Relaxed structures: Pm-3m CsCl(110) on Pnma Sr3GeO(100)

3 cells of CsCl(110) on 1 of Sr3GeO(100), with [1-11] along [001]; the film is strained by +0.6% and +0.4% in the plane and −0.4% along its normal. The learned potential PET-MAD placed the film on the substrate, for up to three pairs of terminations. DFT then relaxed up to 6 Å on each side of the interface, with the rest of the substrate held and the rest of the film rigid, and the same atoms of each slab alone.

The interface (21 Cl, 21 Cs, 14 Ge, 14 O and 42 Sr atoms), relaxed in r2SCAN+rVV10:
112
Lattice="7.1282 0 0 0 10.0686 0 0 0 57.6" pbc="T T F"
Sr 6.179 5.039 6.846
Sr 1.11 0.029 6.903
Sr 3.358 7.479 8.041
Sr 3.781 2.507 8.063
O 4.014 5.009 8.079
O 3.233 10.053 8.152
Ge 0.01 2.479 8.395
Ge 0.103 7.492 8.367
Sr 5.468 9.826 9.662
Sr 1.79 4.812 9.909
Sr 5.325 5.294 10.076
Sr 1.973 0.207 10.239
Ge 3.589 7.576 11.647
Sr 6.764 2.494 11.713
Ge 3.527 2.583 11.834
O 0.009 5.019 11.776
Sr 0.384 7.553 11.778
O 7.096 10.065 11.768
Sr 5.174 5.329 13.356
Sr 5.174 9.774 13.356
Sr 1.61 0.295 13.698
Sr 1.61 4.74 13.698
Ge 7.101 7.551 15.189
O 3.564 0 15.306
Sr 3.969 2.517 15.261
O 3.564 5.034 15.306
Ge 0.027 2.517 15.423
Sr 3.159 7.551 15.351
Sr 5.518 5.329 16.914
Sr 5.518 9.774 16.914
Sr 1.954 0.295 17.256
Sr 1.954 4.74 17.256
Ge 3.591 7.551 18.747
Sr 6.723 2.517 18.819
O 0 0 18.864
O 0 5.034 18.864
Sr 0.405 7.551 18.909
Ge 3.537 2.517 18.981
Sr 5.174 5.329 20.472
Sr 5.174 9.774 20.472
Sr 1.61 0.295 20.814
Sr 1.61 4.74 20.814
Ge 7.101 7.551 22.305
O 3.564 0 22.422
Sr 3.969 2.517 22.377
O 3.564 5.034 22.422
Ge 0.027 2.517 22.54
Sr 3.159 7.551 22.467
Sr 5.518 5.329 24.03
Sr 5.518 9.774 24.03
Sr 1.954 0.295 24.372
Sr 1.954 4.74 24.372
Sr 6.766 2.523 25.9
Ge 3.617 7.494 25.933
O 0.024 0.025 25.963
Ge 3.57 2.487 26.046
O 0.019 5.013 25.966
Sr 0.323 7.564 26.064
Sr 5.139 10.008 27.471
Sr 1.87 4.681 27.635
Sr 5.407 5.123 27.922
Sr 1.633 0.295 28.103
Ge 0.031 7.571 29.296
Sr 3.383 7.564 29.26
Ge 7.046 2.569 29.527
O 3.804 10.06 29.543
O 3.27 5.059 29.582
Sr 3.748 2.57 29.923
Sr 1.169 5.149 30.835
Sr 5.884 9.906 30.79
Cl 3.599 2.486 33.045
Cs 4.85 5.826 33.119
Cs 2.279 9.231 33.155
Cs 0.034 2.481 33.523
Cl 1.276 5.817 33.623
Cl 5.868 9.226 33.596
Cl 3.577 7.517 36.237
Cl 1.226 0.791 36.273
Cs 4.715 0.807 36.309
Cs 2.454 4.157 36.316
Cl 5.938 4.167 36.268
Cs 0.007 7.516 36.334
Cs 0.02 2.479 39.172
Cl 3.584 2.479 39.172
Cl 1.208 5.835 39.172
Cs 4.772 5.835 39.172
Cs 2.396 9.192 39.172
Cl 5.96 9.192 39.172
Cl 1.208 0.801 42.054
Cs 4.772 0.801 42.054
Cs 2.396 4.157 42.054
Cl 5.96 4.157 42.054
Cs 0.02 7.514 42.054
Cl 3.584 7.514 42.054
Cs 0.02 2.479 44.936
Cl 3.584 2.479 44.936
Cl 1.208 5.835 44.936
Cs 4.772 5.835 44.936
Cs 2.396 9.192 44.936
Cl 5.96 9.192 44.936
Cs 4.781 0.795 47.837
Cs 2.405 4.151 47.837
Cs 0.029 7.508 47.837
Cl 1.207 0.803 47.857
Cl 5.959 4.16 47.857
Cl 3.583 7.516 47.857
Cs 0.02 2.477 50.714
Cl 3.581 2.478 50.691
Cl 1.205 5.834 50.691
Cs 4.772 5.833 50.714
Cs 2.396 9.189 50.714
Cl 5.957 9.19 50.691

The strained slab of Pm-3m CsCl(110) alone (21 Cl and 21 Cs atoms), relaxed in r2SCAN+rVV10:
42
Lattice="7.1282 0 0 0 10.0686 0 0 0 30.72" pbc="T T F"
Cs 0.017 2.483 6.696
Cl 3.571 2.477 6.711
Cl 1.201 5.833 6.724
Cs 4.762 5.83 6.696
Cs 2.39 9.188 6.693
Cl 5.95 9.181 6.707
Cl 1.195 0.797 9.554
Cs 4.767 0.801 9.561
Cl 5.95 4.147 9.556
Cs 2.389 4.157 9.579
Cs 0.009 7.517 9.569
Cl 3.571 7.51 9.556
Cs 0.011 2.48 12.485
Cl 3.575 2.48 12.485
Cl 1.199 5.836 12.485
Cs 4.763 5.836 12.485
Cs 2.387 9.192 12.485
Cl 5.951 9.192 12.485
Cl 1.199 0.802 15.367
Cs 4.763 0.802 15.367
Cs 2.387 4.158 15.367
Cl 5.951 4.158 15.367
Cs 0.011 7.514 15.367
Cl 3.575 7.514 15.367
Cs 0.011 2.48 18.25
Cl 3.575 2.48 18.25
Cl 1.199 5.836 18.25
Cs 4.763 5.836 18.25
Cs 2.387 9.192 18.25
Cl 5.951 9.192 18.25
Cl 1.199 0.804 21.171
Cs 4.772 0.796 21.15
Cs 2.396 4.152 21.15
Cl 5.951 4.16 21.171
Cs 0.02 7.508 21.15
Cl 3.575 7.516 21.171
Cs 0.011 2.478 24.027
Cl 3.572 2.478 24.005
Cl 1.196 5.834 24.005
Cs 4.763 5.834 24.027
Cs 2.387 9.19 24.027
Cl 5.948 9.191 24.005

The interface (21 Cl, 21 Cs, 14 Ge, 14 O and 42 Sr atoms), relaxed in r2SCAN+rVV10:
112
Lattice="7.1282 0 0 0 10.0686 0 0 0 57.6" pbc="T T F"
Sr 1.278 4.978 6.849
Sr 1.279 0.061 6.851
Sr 3.939 2.519 7.926
O 3.374 0.057 8.147
O 3.373 4.974 8.143
Sr 3.493 7.553 8.179
Ge 0.22 7.553 8.269
Ge 0.11 2.516 8.376
Sr 5.58 5.208 9.6
Sr 5.577 9.895 9.601
Sr 2.047 0.258 10.213
Sr 2.046 4.777 10.211
Ge 3.642 7.553 11.563
O 7.118 0.014 11.701
Sr 6.74 2.518 11.692
O 7.119 5.019 11.7
Sr 0.336 7.552 11.674
Ge 3.582 2.519 11.875
Sr 5.174 5.329 13.297
Sr 5.174 9.774 13.297
Sr 1.61 0.295 13.639
Sr 1.61 4.74 13.639
Ge 7.101 7.551 15.13
O 3.564 0 15.247
Sr 3.969 2.517 15.202
O 3.564 5.034 15.247
Sr 3.159 7.551 15.292
Ge 0.027 2.517 15.364
Sr 5.518 5.329 16.855
Sr 5.518 9.774 16.855
Sr 1.954 0.295 17.197
Sr 1.954 4.74 17.197
Ge 3.591 7.551 18.688
O 0 0 18.805
Sr 6.723 2.517 18.761
O 0 5.034 18.805
Ge 3.537 2.517 18.923
Sr 0.405 7.551 18.85
Sr 5.174 5.329 20.414
Sr 5.174 9.774 20.414
Sr 1.61 0.295 20.756
Sr 1.61 4.74 20.756
Ge 7.101 7.551 22.247
Sr 3.969 2.517 22.319
O 3.564 0 22.364
O 3.564 5.034 22.364
Sr 3.159 7.551 22.409
Ge 0.027 2.517 22.481
Sr 5.518 5.329 23.972
Sr 5.518 9.774 23.972
Sr 1.954 0.295 24.314
Sr 1.954 4.74 24.314
Ge 3.549 7.547 25.757
O 0.03 5.078 25.936
Sr 0.4 7.566 25.881
O 0.01 10.041 25.908
Ge 3.539 2.538 26.003
Sr 6.818 2.521 25.966
Sr 5.098 9.759 27.415
Sr 5.134 5.395 27.454
Sr 1.567 0.095 28.032
Sr 1.602 4.946 27.975
Sr 3.701 2.581 29.19
Ge 7.005 2.484 29.298
Ge 7.026 7.612 29.378
O 3.685 10.066 29.432
O 3.822 5.086 29.53
Sr 3.211 7.528 29.888
Sr 6.073 4.992 30.739
Sr 5.623 0.073 30.764
Cs 1.634 1.32 32.779
Cl 3.307 7.989 32.951
Cl 5.208 1.23 33.448
Cl 0.233 4.628 33.483
Cs 3.703 4.614 33.484
Cs 6.821 7.902 33.468
Cl 2.779 2.928 36.248
Cs 4.011 9.625 36.161
Cs 6.388 2.864 36.255
Cl 5.156 6.278 36.263
Cl 0.532 9.622 36.261
Cs 1.607 6.255 36.401
Cs 1.631 1.234 39.141
Cl 5.195 1.234 39.141
Cl 0.443 4.59 39.141
Cs 4.007 4.59 39.141
Cl 2.818 7.947 39.141
Cs 6.383 7.947 39.141
Cl 2.818 2.912 42.023
Cs 6.383 2.912 42.023
Cs 1.631 6.268 42.023
Cl 5.195 6.268 42.023
Cl 0.443 9.625 42.023
Cs 4.007 9.625 42.023
Cs 1.631 1.234 44.905
Cl 5.195 1.234 44.905
Cl 0.443 4.59 44.905
Cs 4.007 4.59 44.905
Cl 2.818 7.947 44.905
Cs 6.383 7.947 44.905
Cl 2.818 2.91 47.826
Cs 6.392 2.918 47.806
Cs 1.639 6.274 47.806
Cl 5.194 6.266 47.826
Cl 0.442 9.622 47.826
Cs 4.016 9.631 47.806
Cs 1.63 1.236 50.683
Cl 5.191 1.236 50.66
Cl 0.439 4.592 50.66
Cs 4.007 4.593 50.683
Cl 2.815 7.948 50.66
Cs 6.383 7.949 50.683
